Relaxed structures: amorphous SiO2/HfO2 with an oxide layer of 75% La and 25% Ge

Each slab has the added oxide between SiO2 below and HfO2 above. Learned potentials melted, quenched and relaxed it. DFT then relaxed only its middle, for up to 12 steps.

A slab (Ge2Hf24La6O109Si24), relaxed in r2SCAN:
165
Lattice="10.5 0 0 0 10.5 0 0 0 29" pbc="T T F"
O 8.038 7.598 5.035
O 1.297 8.131 5.12
O 9.515 9.741 5.058
O 1.614 5.299 5.238
O 1.598 0.231 5.285
O 8.597 4.931 5.42
O 2.584 2.646 5.534
O 6.602 9.758 5.514
Si 0.568 9.525 5.618
Si 8.099 9.102 5.665
O 4.185 0.449 5.995
O 0.085 3.268 6.032
Si 1.607 3.85 6.042
Si 8.619 6.443 5.999
Si 1.216 6.733 5.961
Si 2.69 1.112 6.117
O 10.165 6.702 6.4
Si 9.147 3.828 6.496
O 7.977 2.748 6.662
Si 5.559 10.349 6.654
O 0.426 9.484 7.244
O 2.138 6.81 7.296
O 8.351 9.051 7.277
O 6.371 1.012 7.401
O 7.773 6.522 7.372
O 2.039 4.202 7.561
O 2.243 1.185 7.687
O 9.152 0.88 7.862
Si 7.746 1.691 7.857
O 5.19 9.317 7.885
O 9.245 4.48 8.004
Si 9.56 9.828 8.032
Si 2.451 5.575 8.309
O 6.657 4.666 8.631
Si 8.066 5.465 8.552
O 4.051 5.562 8.554
Si 2.504 1.002 9.287
O 4.131 0.836 9.375
O 7.519 2.14 9.378
O 1.327 5.697 9.448
Si 4.967 9.943 9.388
Si 5.298 5.008 9.494
O 9.698 9.417 9.577
O 8.548 6.232 9.852
O 1.974 10.078 9.939
O 1.938 2.303 10.081
O 6.329 10.359 10.213
O 4.897 3.635 10.276
O 4.231 8.867 10.348
Si 7.229 1.157 10.61
O 5.683 6.076 10.677
Si 1.304 6.058 11.009
Si 2.677 8.985 10.967
O 10.105 3.346 11.144
O 2.144 7.44 11.063
Si 9.393 9.604 11.171
O 8.559 0.54 11.28
Si 1.202 3.141 11.29
Si 8.813 6.702 11.355
O 8.48 8.283 11.529
O 1.895 4.653 11.645
O 6.646 2.15 11.743
O 10.367 6.382 11.703
Si 5.277 3.098 11.773
O 0.07 9.779 12.194
Si 6.143 5.902 12.257
O 7.808 5.883 12.33
O 4.163 2.223 12.448
O 2.868 9.464 12.465
O 1.252 2.309 12.687
O 5.695 4.385 12.691
La 9.361 2.433 13.039
La 5.208 9.49 13.097
O 5.565 6.998 13.243
O 7.246 10.374 13.877
La 2.928 2.6 14.322
La 1.177 9.849 14.262
O 3.459 0.43 14.583
O 9.589 3.944 14.977
O 0.385 1.554 15.079
O 4.707 8.681 15.076
O 9.575 8.928 15.257
Hf 7.934 10.074 15.645
O 3.9 4.282 15.992
La 5.031 6.659 16.047
La 8.964 6.777 16.002
Ge 9.892 2.632 16.1
O 2.164 8.928 16.183
O 8.418 1.635 16.266
Hf 4.099 10.123 16.314
O 7.185 8.326 16.381
O 6.047 0.41 16.492
O 7.032 5.474 16.488
O 3.256 1.817 16.697
Si 3.971 3.213 17.207
O 0.22 3.088 17.609
O 5.415 2.906 17.826
O 0.295 6.828 17.791
O 4.848 8.483 17.776
Hf 6.977 1.642 17.944
O 2.9 6.756 17.904
O 8.256 10.23 17.983
O 8.007 3.585 18.108
Hf 1.628 8.603 18.099
O 3.021 10.314 18.11
O 0.533 10.436 18.053
O 2.771 3.553 18.29
Ge 7.168 5.203 18.303
O 8.077 6.87 18.288
Hf 1.796 1.526 18.47
Hf 1.698 5.239 18.506
Hf 6.797 8.826 18.491
O 5.541 5.742 18.704
O 5.952 0.27 19.059
Hf 9.409 3.317 19.64
Hf 4.204 6.953 19.596
Hf 9.582 10.384 19.572
O 0.081 5.052 19.694
Hf 9.538 6.913 19.677
O 0.167 8.584 19.68
Hf 4.224 10.143 19.748
O 0.201 1.719 19.814
O 8.135 1.632 19.865
O 8.035 5.102 20.044
O 2.824 8.546 19.953
O 2.922 1.331 20.067
O 2.757 5.486 20.103
O 5.5 8.453 20.132
O 8.185 8.675 20.082
O 4.017 3.357 21.739
O 9.269 3.356 21.743
O 4.019 6.856 21.736
O 9.271 6.855 21.742
O 4.019 10.357 21.737
O 9.27 10.356 21.742
O 1.489 3.357 21.934
O 6.739 3.354 21.933
O 1.49 6.857 21.933
O 6.743 6.855 21.933
O 1.491 10.356 21.93
O 6.741 10.357 21.934
Hf 2.605 1.608 22.221
Hf 7.857 1.607 22.226
Hf 2.604 5.108 22.22
Hf 7.856 5.104 22.224
Hf 2.606 8.607 22.218
Hf 7.857 8.606 22.223
Hf 0.019 3.356 23.328
Hf 5.268 3.354 23.324
Hf 0.02 6.856 23.326
Hf 5.269 6.855 23.321
Hf 0.022 10.355 23.325
Hf 5.269 10.355 23.323
O 1.167 1.605 23.747
O 3.974 1.608 23.696
O 9.226 1.608 23.701
O 1.167 5.107 23.748
O 3.973 5.111 23.695
O 6.414 5.104 23.746
O 9.224 5.107 23.7
O 1.168 8.606 23.746
O 3.975 8.609 23.693
O 6.416 8.604 23.746
O 9.225 8.609 23.699
O 6.416 1.605 23.751

A slab (Ge2Hf24La6O109Si24), relaxed in r2SCAN:
165
Lattice="10.5 0 0 0 10.5 0 0 0 29" pbc="T T F"
O 6.117 7.909 5.133
O 3.55 8.438 5.072
O 8.722 7.001 5.304
O 0.806 8.001 5.266
O 2.307 5.9 5.513
O 5.354 0.035 5.731
Si 2.321 7.546 5.694
O 6.654 5.325 5.774
Si 4.986 8.916 5.758
Si 7.18 6.887 5.864
O 6.625 2.439 6.135
Si 10.06 7.42 6.17
O 7.717 10.283 6.599
Si 6.469 0.862 6.655
O 0.992 3.598 6.707
Si 6.401 3.985 6.716
Si 1.484 5.181 6.761
O 0.138 6.085 6.931
O 9.618 8.591 7.222
O 4.889 4.062 7.286
O 7.299 7.582 7.349
O 2.421 7.739 7.308
O 4.834 8.659 7.364
Si 8.091 9.01 7.587
O 7.447 4.266 7.916
Si 1.266 2.675 8.041
O 2.571 5.163 7.987
O 0.709 1.144 8.154
O 2.889 2.609 8.232
Si 3.432 8.661 8.159
O 2.777 10.134 8.151
O 6.251 1.048 8.28
Si 3.678 4.028 8.353
Si 1.546 0.135 9.117
O 7.972 9.745 9.054
O 8.38 2.121 9.212
O 0.644 3.392 9.332
Si 7.447 0.779 9.381
Si 7.894 3.677 9.377
O 3.793 7.969 9.559
O 0.457 9.603 9.747
O 4.144 4.242 9.862
O 9.042 4.602 10.036
O 2.304 0.664 10.478
O 6.65 3.827 10.479
Si 0.074 4.256 10.573
O 6.851 0.976 10.85
O 1.094 5.429 10.921
O 4.855 9.973 10.9
Si 5.094 3.652 11.032
Si 4.256 8.489 11.017
Si 10.211 9.564 11.214
O 4.712 2.138 11.444
O 9.039 0.073 11.539
O 9.892 8.008 11.487
Si 5.489 0.741 11.659
O 2.803 8.714 11.744
O 5.065 7.375 11.791
O 10.424 3.271 11.892
Si 2.368 10.346 11.887
O 4.863 4.645 12.249
La 2.737 6.006 12.322
La 6.904 5.978 12.426
O 0.822 10.086 12.36
O 9.171 5.764 12.694
Si 9.717 7.255 12.932
O 3.157 0.388 13.133
O 5.998 0.396 13.163
Si 0.167 3.593 13.474
La 8.66 0.942 13.624
O 0.656 7.434 13.732
O 8.447 7.982 13.688
O 1.087 4.895 13.77
O 1.196 2.388 14.008
O 9.299 3.331 14.301
O 6.204 5.728 14.563
O 4.875 8.86 14.635
O 3.132 6.495 14.713
Si 5.707 10.23 14.656
La 1.692 9.778 14.776
O 9.902 10.005 14.957
O 6.594 2.791 15.053
O 3.832 3.146 15.186
O 7.25 10.154 15.203
Hf 1.135 6.226 15.413
Hf 4.982 6.981 15.412
Ge 2.146 2.751 15.453
O 4.968 0.806 15.632
Hf 8.706 8.445 15.704
Si 5.194 2.455 15.784
O 9.668 6.542 15.871
La 7.961 4.505 16.056
O 1.876 1.2 16.247
O 6.878 7.695 16.195
O 1.439 4.182 16.286
O 1.464 8.031 16.356
O 5.493 2.686 17.366
O 4.888 6.623 17.404
La 7.106 0.8 17.569
O 8.469 2.765 17.593
O 8.728 9.362 17.564
O 3.053 2.719 18.023
Ge 6.4 7.542 18.006
O 5.992 9.292 18.046
O 3.2 9.668 17.989
O 2.377 6.099 18.125
O 7.626 6.236 18.11
Hf 2.026 0.909 18.314
Hf 1.655 4.194 18.404
Hf 1.759 8.106 18.36
O 10.266 4.727 18.711
O 0.732 9.949 18.767
O 0.681 2.333 18.928
O 0.012 7.561 19.167
O 5.578 0.939 19.442
Hf 4.547 2.703 19.406
Hf 9.289 2.809 19.381
O 5.344 4.495 19.446
Hf 4.168 6.055 19.449
Hf 9.41 9.435 19.437
Hf 9.036 6.141 19.526
Hf 4.57 9.617 19.518
O 8.55 0.854 19.734
O 5.512 7.595 19.658
O 3.1 0.888 19.997
O 2.847 4.376 20.024
O 3.001 7.939 19.977
O 8.16 7.96 20.046
O 8.188 4.352 20.08
O 4.176 2.642 21.638
O 9.425 2.639 21.637
O 4.176 6.131 21.637
O 9.425 6.136 21.636
O 4.179 9.631 21.632
O 9.431 9.633 21.636
O 1.646 2.634 21.827
O 6.896 2.636 21.831
O 1.647 6.133 21.828
O 6.897 6.134 21.833
O 1.651 9.634 21.835
O 6.902 9.633 21.825
Hf 2.763 0.886 22.117
Hf 8.014 0.886 22.113
Hf 2.766 4.385 22.119
Hf 8.015 4.385 22.119
Hf 2.766 7.883 22.115
Hf 8.017 7.883 22.118
Hf 0.177 2.635 23.221
Hf 5.428 2.634 23.223
Hf 0.179 6.133 23.222
Hf 5.428 6.132 23.224
Hf 0.178 9.633 23.224
Hf 5.431 9.632 23.216
O 1.322 0.886 23.646
O 4.131 0.887 23.588
O 6.573 0.881 23.638
O 9.379 0.888 23.589
O 1.326 4.382 23.645
O 4.132 4.391 23.597
O 6.576 4.381 23.648
O 9.383 4.391 23.594
O 1.328 7.882 23.644
O 4.135 7.885 23.587
O 6.578 7.886 23.645
O 9.385 7.886 23.594

A slab (Ge2Hf24La6O109Si24), relaxed in r2SCAN:
165
Lattice="10.5 0 0 0 10.5 0 0 0 29" pbc="T T F"
O 10.174 3.996 5.084
O 0.719 6.55 5.151
O 10.313 9.225 5.244
O 7.575 3.194 5.385
O 9.475 1.37 5.475
O 2.319 4.42 5.462
O 6.128 1.006 5.561
O 4.923 3.544 5.736
Si 0.816 5 5.716
Si 9.132 2.937 5.792
Si 0.765 8.012 5.855
O 2.261 8.677 5.915
O 4.152 6.164 6.004
Si 10.264 0.127 6.128
Si 6.217 2.586 6.063
O 5.412 8.695 6.138
Si 3.755 4.588 6.235
O 3.888 0.28 6.315
O 1.303 0.606 6.344
Si 5.433 10.312 6.456
Si 2.505 10.096 6.717
Si 4.936 7.294 6.881
O 0.504 5.069 7.314
O 6.242 6.45 7.328
O 9.269 3.171 7.396
O 0.287 7.834 7.399
O 9.679 10.195 7.591
O 6.409 2.52 7.688
O 8.171 8.088 7.749
O 3.454 4.271 7.798
O 6.099 10.469 7.939
Si 9.619 8.668 8.149
Si 9.75 4.507 8.181
O 4.032 7.667 8.185
O 8.523 5.543 8.307
Si 7.463 6.754 8.321
O 2.544 9.824 8.309
Si 6.594 1.3 8.749
O 8.224 1.396 9.025
Si 3.179 8.594 9.144
Si 3.851 4.29 9.388
O 9.9 3.694 9.623
O 6.957 7.086 9.801
O 9.585 8.786 9.794
O 4.654 5.464 9.949
O 1.988 7.762 9.857
Si 9.313 2.184 9.985
O 5.988 1.564 10.247
O 3.358 3.054 10.238
O 4.199 9.156 10.266
O 0.057 1.21 10.366
O 7.47 10.175 11.077
Si 8.784 9.189 11.16
O 8.387 2.267 11.345
Si 6.931 6.946 11.392
Si 1.694 8.104 11.419
Si 7.117 1.253 11.453
O 1.542 9.742 11.462
Si 0.482 0.451 11.776
Si 4.336 8.715 11.816
O 7.156 5.447 11.883
O 8.188 7.884 11.911
O 0.583 7.094 11.984
O 5.661 7.753 12.062
O 9.683 10.031 12.211
La 3.994 2.051 12.301
O 3.068 7.8 12.25
O 4.465 10.019 12.717
O 6.41 1.33 12.872
O 0.981 1.512 12.862
O 5.284 3.959 13.033
Si 6.773 4.595 13.233
Si 0.501 6.756 13.615
O 7.948 3.614 13.75
O 9.654 5.865 13.912
La 6.597 9.536 13.853
O 1.653 5.658 14.027
La 0.172 3.65 14.071
O 0.448 8.256 14.22
O 3.074 2.814 14.3
O 6.554 5.699 14.436
La 4.012 5.009 14.817
O 8.333 0.132 14.995
O 7.924 7.971 14.953
Hf 8.286 6.037 15.529
Hf 9.579 9.04 15.454
O 5.114 10.319 15.578
La 7.43 2.228 15.67
La 2.488 1.242 15.937
O 5.521 3.695 16.058
O 0.963 3.07 16.152
O 9.038 4.078 16.155
O 9.968 7.128 16.33
O 4.69 7.334 16.256
O 0.442 10.348 16.261
Ge 4.754 9.056 16.695
O 7.419 6.257 17.372
O 3.209 9.451 17.431
O 3.779 2.312 17.698
Hf 10.31 3.461 17.738
O 3.981 5.099 17.713
O 8.922 9.045 17.733
O 9.042 1.784 17.753
Ge 5.161 3.512 17.784
O 6.442 2.256 17.999
O 5.912 8.711 17.995
Hf 10.265 0.118 18.137
Hf 5.518 6.604 18.096
Hf 10.348 7.333 18.24
O 1.206 1.465 18.32
O 9.827 5.367 18.353
O 1.744 6.862 18.604
O 6.153 4.663 18.85
O 0.832 9.138 19.019
O 1.443 3.841 19.066
Hf 2.755 8.819 19.305
Hf 7.708 1.718 19.439
Hf 2.757 2.025 19.408
Hf 2.749 5.297 19.355
Hf 8.001 5.455 19.359
Hf 7.505 8.927 19.395
O 6.593 0.116 19.733
O 3.962 7.137 19.743
O 6.655 7.081 19.732
O 8.791 3.554 19.804
O 3.483 0.157 19.875
O 9.126 0.182 19.878
O 3.92 3.635 19.948
O 9.124 7.274 19.866
O 2.651 1.909 21.52
O 7.901 1.911 21.525
O 2.642 5.395 21.523
O 7.892 5.396 21.525
O 2.649 8.899 21.522
O 7.901 8.899 21.523
O 5.176 1.904 21.718
O 10.425 1.901 21.715
O 5.168 5.404 21.724
O 10.419 5.398 21.72
O 5.171 8.9 21.719
O 10.425 8.896 21.712
Hf 9.312 0.148 22.005
Hf 4.061 0.154 22.007
Hf 9.302 3.648 22.011
Hf 4.055 3.652 22.01
Hf 9.307 7.147 22.008
Hf 4.055 7.151 22.011
Hf 1.392 1.9 23.103
Hf 6.643 1.904 23.108
Hf 1.387 5.396 23.107
Hf 6.639 5.401 23.111
Hf 1.391 8.896 23.103
Hf 6.641 8.901 23.105
O 0.244 0.146 23.53
O 2.683 0.152 23.471
O 5.495 0.152 23.533
O 7.935 0.153 23.472
O 0.237 3.647 23.537
O 2.679 3.65 23.481
O 5.488 3.652 23.539
O 7.929 3.652 23.486
O 0.24 7.149 23.535
O 2.679 7.149 23.478
O 7.931 7.149 23.476
O 5.49 7.155 23.54

A slab (Ge2Hf24La6O109Si24), relaxed in r2SCAN:
165
Lattice="10.5 0 0 0 10.5 0 0 0 30" pbc="T T F"
O 3.506 0.895 5.439
O 6.03 0.002 5.566
O 0.724 1.404 5.59
O 8.492 1.073 5.667
O 3.828 8.836 5.878
Si 4.524 10.298 6.102
Si 2.151 1.126 6.322
Si 9.848 1.529 6.447
O 1.508 7.546 6.44
Si 7.138 0.727 6.512
O 7.426 4.479 6.496
O 4.62 3.964 6.551
O 1.972 4.996 6.648
O 9.909 5.659 6.73
O 9.697 3.078 6.853
Si 2.565 8.672 6.923
O 1.912 10.171 7.044
O 6.497 2.115 7.083
Si 0.924 6.165 7.114
O 2.488 2.455 7.218
Si 6.124 3.7 7.154
Si 3.104 3.962 7.219
Si 8.919 4.444 7.201
O 4.598 0.019 7.74
O 7.571 10.186 7.696
O 9.974 0.565 7.76
O 3.237 8.404 8.397
Si 8.942 10.105 8.578
O 6.092 4.233 8.698
O 3.309 4.565 8.684
O 0.801 6.593 8.683
O 8.658 4.427 8.82
O 9.435 8.549 8.812
Si 4.135 9.627 9.025
Si 4.747 4.854 9.411
O 4.92 6.43 9.423
O 5.565 8.926 9.466
Si 10.395 7.55 9.662
O 8.616 10.437 10.13
O 2.676 2.497 10.22
Si 8.99 3.806 10.246
Si 5.523 7.582 10.348
O 8.305 2.384 10.382
O 0.103 3.73 10.364
O 9.452 6.513 10.442
O 3.512 10.097 10.45
O 4.632 4.286 10.919
O 6.945 7.078 10.874
O 0.653 8.328 10.87
Si 1.261 2.812 11.023
Si 8.037 1.012 11.177
O 6.424 0.869 11.378
Si 3.568 3.188 11.426
O 8.142 4.644 11.407
Si 8.212 6.28 11.403
O 0.713 1.432 11.566
O 4.534 7.881 11.595
Si 3.753 9.28 11.88
O 2.171 3.801 12.086
O 4.347 2.149 12.327
Si 0.837 8.565 12.493
O 2.397 8.93 12.635
O 8.615 1.016 12.68
Si 5.463 1.058 12.687
O 8.433 6.704 12.909
O 4.684 10.143 12.887
O 10.465 9.696 13.216
O 10.149 3.248 13.34
O 0.492 7.151 13.325
Hf 0.2 1.258 13.503
O 6.259 1.413 14.041
La 8.071 3.372 13.979
Si 9.556 6.838 14.08
O 1.826 2.006 14.278
La 1.476 4.375 14.436
O 3.886 3.874 14.5
La 7.789 10.005 14.745
O 9.592 5.476 14.929
O 6.512 4.915 14.969
O 8.927 7.965 15.019
O 9.331 1.442 15.208
Si 4.941 4.65 15.429
O 4.287 6.138 15.686
O 2.983 8.784 15.702
O 6.002 8.39 15.803
La 3.214 1.835 16.114
Ge 4.342 7.841 16.13
O 1.148 0.521 16.498
La 7.547 6.604 16.483
O 1.773 3.65 16.621
O 5.077 3.71 16.749
O 8.726 10.078 16.82
Ge 9.977 0.888 16.887
La 1.712 8.976 17.755
O 4.098 7.773 17.925
O 9.818 2.289 17.977
O 10.031 7.67 18.22
O 7.167 5.227 18.41
O 6.997 7.877 18.433
O 3.683 10.404 18.427
O 3.466 2.567 18.452
O 6.965 2.704 18.6
Hf 1.809 3.961 18.617
O 10.424 4.916 18.6
O 3.477 5.133 18.595
O 10.369 10.352 18.613
O 6.888 10.391 18.684
Hf 5.177 3.776 18.808
Hf 8.685 9.135 18.877
Hf 5.287 9.166 18.943
Hf 8.677 3.773 18.965
O 1.785 7.569 19.726
O 1.502 2.438 19.915
Hf 10.465 6.519 19.933
Hf 3.367 1.17 20.021
Hf 10.471 1.162 20.132
Hf 6.922 1.306 20.117
Hf 3.442 6.489 20.067
Hf 6.987 6.514 20.082
O 5.132 2.36 20.287
O 5.181 7.668 20.305
O 8.766 2.414 20.41
O 5.314 5.113 20.441
O 8.71 7.663 20.358
O 8.665 5.133 20.523
O 1.726 5.168 20.504
O 8.682 10.379 20.542
O 5.141 10.38 20.577
O 1.717 10.485 20.558
O 3.451 1.047 22.194
O 6.955 1.048 22.196
O 10.456 1.049 22.19
O 3.443 6.299 22.187
O 6.947 6.298 22.182
O 10.457 6.298 22.186
O 3.454 3.771 22.387
O 6.959 3.773 22.384
O 10.457 3.772 22.389
O 3.45 9.023 22.388
O 6.952 9.022 22.379
O 10.451 9.023 22.382
Hf 1.705 4.889 22.675
Hf 5.204 4.888 22.668
Hf 8.708 4.887 22.671
Hf 1.7 10.14 22.675
Hf 5.202 10.14 22.678
Hf 8.703 10.14 22.674
Hf 3.456 2.302 23.778
Hf 6.957 2.305 23.778
Hf 10.457 2.301 23.778
Hf 3.448 7.55 23.772
Hf 6.949 7.552 23.767
Hf 10.45 7.554 23.772
O 1.703 1.009 24.15
O 8.71 1.009 24.148
O 1.701 6.26 24.148
O 5.198 6.259 24.137
O 8.701 6.261 24.138
O 5.205 1.01 24.151
O 1.707 3.451 24.205
O 5.208 3.452 24.198
O 8.706 3.452 24.205
O 1.697 8.702 24.201
O 5.202 8.699 24.2
O 8.698 8.702 24.199

A slab (Ge2Hf24La6O109Si24), relaxed in r2SCAN:
165
Lattice="10.5 0 0 0 10.5 0 0 0 29" pbc="T T F"
O 4.682 3.587 5.103
O 3.889 1.062 5.187
O 7.399 4.626 5.215
O 5.248 6.187 5.181
O 4.439 8.883 5.277
O 2.062 2.992 5.54
O 0.279 1.008 5.62
Si 5.783 4.693 5.598
Si 3.622 2.554 5.826
O 9.86 3.636 5.791
O 9.553 6.292 5.949
O 8.658 9.953 5.876
Si 5.192 7.603 5.975
Si 4.602 10.347 5.984
Si 0.587 2.57 6.112
Si 8.778 4.847 6.115
O 6.201 0.14 6.152
O 6.732 8.081 6.252
O 0.325 8.695 6.387
Si 10.162 10.208 6.417
Si 7.301 9.563 6.655
Si 10.303 7.266 7.041
O 5.727 4.439 7.191
O 4.367 7.405 7.346
O 3.867 2.398 7.446
O 4.069 10.345 7.53
O 0.714 2.523 7.727
O 8.222 4.952 7.662
O 1.017 6.368 7.657
O 10.142 0.188 7.971
Si 6.739 4.906 8.348
O 9.318 7.638 8.285
O 7.586 9.566 8.257
Si 4.22 1.172 8.472
O 6.904 6.82 8.647
Si 10.347 1.604 8.738
Si 4.479 6.776 8.819
O 5.808 1.433 8.944
Si 7.909 8.064 8.899
O 8.745 1.963 9.047
Si 1.577 6.858 9.15
O 5.27 5.44 9.3
O 3.011 6.124 9.301
O 6.899 3.685 9.472
O 1.952 8.451 9.548
Si 7.192 2.094 9.582
O 3.527 0.281 9.741
O 4.545 8.143 9.783
O 3.106 2.813 10.033
O 0.703 1.414 10.081
Si 3.341 9.202 10.102
O 0.492 6.351 10.223
O 8.244 8.503 10.4
Si 1.727 2.474 10.804
O 0.823 3.848 10.915
O 7.223 1.482 11.132
La 4.353 4.355 11.184
O 8.93 4.936 11.31
Si 0.027 5.195 11.265
O 3.209 9.303 11.777
Si 7.897 8.289 11.942
O 7.225 6.815 12.016
O 6.383 4.311 12.165
O 2.038 1.891 12.264
Si 7.652 5.261 12.277
O 6.836 9.515 12.311
Si 6.728 0.631 12.402
O 5.126 0.929 12.707
O 0.426 5.789 12.71
O 9.202 8.506 12.831
O 2.857 4.8 13.037
La 0.762 9.329 12.967
Ge 4 10.133 13.147
Si 1.773 5.843 13.625
O 7.463 1.08 13.831
O 2.151 7.395 13.809
O 8.172 5.124 13.855
O 10.351 0.79 13.992
O 2.69 0.101 14.201
O 4.783 9.099 14.325
La 2.121 2.584 14.374
O 6.561 7.161 14.526
Ge 8.901 0.613 14.859
O 1.231 5.115 15.025
Si 7.473 5.97 15.024
O 4.16 3.367 15.433
O 0.578 8.917 15.369
O 8.326 9.478 15.427
Hf 6.384 8.856 15.545
La 6.171 2.155 15.877
La 2.821 8.507 15.863
O 8.61 6.667 16.019
O 6.639 5.067 16.127
O 3.898 6.547 16.095
O 8.775 1.582 16.314
O 0.698 2.837 16.377
Hf 9.758 8.282 16.592
O 5.684 10.474 16.636
Hf 0.557 4.799 16.82
Hf 4.453 4.869 16.755
O 0.79 6.907 17.297
O 6.355 7.927 17.315
O 1.822 0.532 17.701
Hf 0.093 1.431 17.699
O 5.502 3.023 17.741
O 9.169 4.859 17.749
O 9.788 9.993 17.716
O 2.389 4.757 17.775
Hf 7.434 6.248 17.924
O 5.575 5.473 18.436
O 8.709 7.759 18.536
O 3.064 8.47 18.49
La 5.62 9.722 18.929
O 0.409 3.007 19.046
Hf 1.848 6.892 19.074
Hf 2.103 10.008 19.429
O 7.681 2.866 19.548
Hf 5.875 3.782 19.533
Hf 9.194 4.093 19.615
Hf 9.311 9.362 19.596
Hf 2.332 3.915 19.679
O 0.734 8.381 19.763
O 0.271 0.444 19.939
O 4.001 3.05 19.888
O 7.605 5.502 19.908
O 7.583 10.37 19.872
O 3.836 0.256 20.006
O 0.534 5.483 19.974
O 3.329 5.744 19.974
O 2.169 9.62 21.648
O 9.165 9.621 21.649
O 2.16 4.37 21.652
O 5.658 4.369 21.651
O 9.154 4.371 21.654
O 5.67 9.619 21.653
O 2.162 1.649 21.842
O 5.663 1.647 21.849
O 9.162 1.651 21.846
O 2.163 6.898 21.846
O 5.665 6.899 21.848
O 9.164 6.899 21.847
Hf 0.412 0.536 22.128
Hf 3.912 0.535 22.132
Hf 7.413 0.535 22.135
Hf 0.412 5.785 22.135
Hf 3.913 5.785 22.133
Hf 7.412 5.784 22.136
Hf 2.159 3.12 23.235
Hf 5.659 3.123 23.237
Hf 9.159 3.121 23.239
Hf 2.166 8.373 23.234
Hf 5.667 8.372 23.238
Hf 9.166 8.372 23.236
O 0.405 4.417 23.609
O 3.908 4.42 23.609
O 7.403 4.417 23.613
O 0.415 9.668 23.601
O 3.917 9.671 23.609
O 7.418 9.668 23.611
O 0.412 1.974 23.659
O 3.907 1.977 23.658
O 7.411 1.974 23.663
O 0.416 7.226 23.662
O 3.915 7.228 23.658
O 7.417 7.225 23.663

A slab (Ge2Hf24La6O109Si24), relaxed in r2SCAN:
165
Lattice="10.5 0 0 0 10.5 0 0 0 29" pbc="T T F"
O 6.951 3.549 5.025
O 6.337 0.711 5.094
O 4.456 2.57 5.395
O 8.089 6.135 5.35
O 9.718 8.455 5.407
Si 6.037 2.273 5.536
O 7.079 8.586 5.577
O 1.895 8.942 5.559
O 0.237 0.528 5.702
Si 8.378 7.651 5.942
O 2.039 2.406 6.032
Si 7.242 4.876 5.997
Si 0.393 9.435 6
Si 6.135 9.835 6.016
O 3.613 6.975 6.086
O 4.548 9.423 6.066
O 5.799 5.492 6.391
Si 3.227 8.515 6.414
O 9.952 2.892 6.523
Si 0.662 1.818 6.608
Si 3.451 2.865 6.651
O 3.433 4.455 6.933
Si 4.321 5.8 6.957
O 6.229 2.314 7.134
O 8.01 4.345 7.341
O 8.595 7.397 7.53
O 6.647 10.227 7.513
O 0.296 9.447 7.614
Si 8.977 3.139 7.805
O 2.76 8.645 7.988
Si 6.831 1.205 8.134
O 3.767 2.085 8.068
O 0.946 1.65 8.218
O 8.358 1.677 8.236
O 4.397 6.359 8.453
Si 1.286 8.733 8.675
O 0.512 7.299 8.852
Si 9.35 7.286 8.975
O 9.852 3.541 9.076
O 5.931 1.276 9.492
Si 0.501 2.49 9.535
Si 4.359 1.892 9.559
O 6.591 5.254 9.78
O 9.054 5.926 9.763
Si 5.297 6.257 9.792
O 5.895 7.776 9.893
O 8.555 8.453 9.892
O 1.606 9.4 10.11
O 1.653 3.369 10.237
O 3.387 0.847 10.265
O 4.635 3.219 10.402
O 10.369 1.434 10.581
Si 7.9 5.419 10.781
Si 7.201 8.153 10.761
O 4.452 5.756 11.077
Si 2.604 10.207 11.114
Si 4.519 4.227 11.716
O 8.221 4.161 11.685
O 0.834 5.422 11.726
O 7.523 6.816 11.684
Si 1.562 3.979 11.78
O 3.821 9.357 11.802
O 6.713 9.361 11.754
La 7.249 1.934 11.987
O 1.668 0.409 12.231
Si 0.313 1.331 12.161
O 3.067 3.963 12.348
O 0.738 2.845 12.615
Si 5.228 9.642 12.61
O 5.718 3.911 12.711
O 5.411 0.67 13.036
O 9.532 0.859 12.967
Ge 0.681 6.514 13.141
O 1.417 8.087 13.13
O 9.509 6.455 13.728
O 5.274 8.58 13.816
O 7.474 2.161 14.096
O 1.855 5.66 14.167
La 7.751 8.197 14.248
La 7.836 4.556 14.359
La 2.955 8.239 14.802
O 9.887 3.728 15.087
O 9.5 9.214 15.069
La 9.274 1.37 15.377
La 5.551 1.39 15.593
Hf 0.879 4.838 15.723
O 7.262 6.567 15.767
O 3.84 10.191 15.995
O 7.318 0.007 16.104
O 2.345 3.63 16.118
O 0.845 6.971 16.1
O 1.319 9.682 16.158
O 7.292 3.353 16.304
Ge 0.028 8.487 16.268
Hf 2.639 10.49 17.553
O 3.709 1.771 17.671
O 0.489 4.492 17.726
Hf 6.97 6.526 17.738
O 4.255 7.658 17.666
O 9.535 8.53 17.731
O 8.874 1.545 17.808
O 1.151 1.5 17.892
O 5.815 4.911 17.933
O 6.301 1.52 18.058
Hf 2.25 3.294 18.077
O 6.72 8.526 18.094
Hf 7.615 10.368 18.183
Hf 7.469 3.32 18.266
O 2.909 5.446 18.272
O 8.441 5.388 18.406
O 1.875 8.309 18.356
Si 2.947 7.074 18.486
O 3.89 10.182 19.169
Hf 10.232 1.5 19.411
Hf 4.846 1.568 19.45
Hf 10.145 4.886 19.466
Hf 5.145 8.55 19.464
Hf 0.097 8.676 19.486
O 3.685 3.307 19.62
Hf 4.669 5.077 19.581
O 9.107 10.221 19.584
O 8.984 3.193 19.669
O 1.011 3.279 19.916
O 6.186 3.306 19.94
O 0.527 6.718 19.921
O 6.209 6.706 19.871
O 1.114 10.343 19.938
O 6.302 10.302 19.935
O 3.642 7.017 19.98
O 5.077 1.535 21.598
O 10.328 1.535 21.591
O 5.077 5.035 21.598
O 10.328 5.035 21.592
O 5.078 8.534 21.598
O 10.329 8.534 21.593
O 2.355 1.53 21.793
O 7.603 1.53 21.793
O 2.355 5.03 21.791
O 7.604 5.031 21.793
O 2.357 8.53 21.79
O 7.606 8.529 21.794
Hf 1.243 3.28 22.076
Hf 6.492 3.28 22.082
Hf 1.243 6.78 22.076
Hf 6.492 6.78 22.082
Hf 1.244 10.28 22.077
Hf 6.493 10.279 22.082
Hf 3.828 1.528 23.183
Hf 9.081 1.529 23.177
Hf 3.827 5.029 23.182
Hf 9.079 5.03 23.178
Hf 3.828 8.528 23.181
Hf 9.081 8.528 23.18
O 10.375 3.281 23.548
O 10.375 10.284 23.549
O 2.683 3.281 23.604
O 5.124 3.282 23.556
O 7.935 3.28 23.604
O 2.682 6.779 23.603
O 5.123 6.783 23.556
O 7.935 6.779 23.606
O 10.376 6.782 23.55
O 2.683 10.279 23.604
O 5.124 10.282 23.554
O 7.935 10.279 23.605
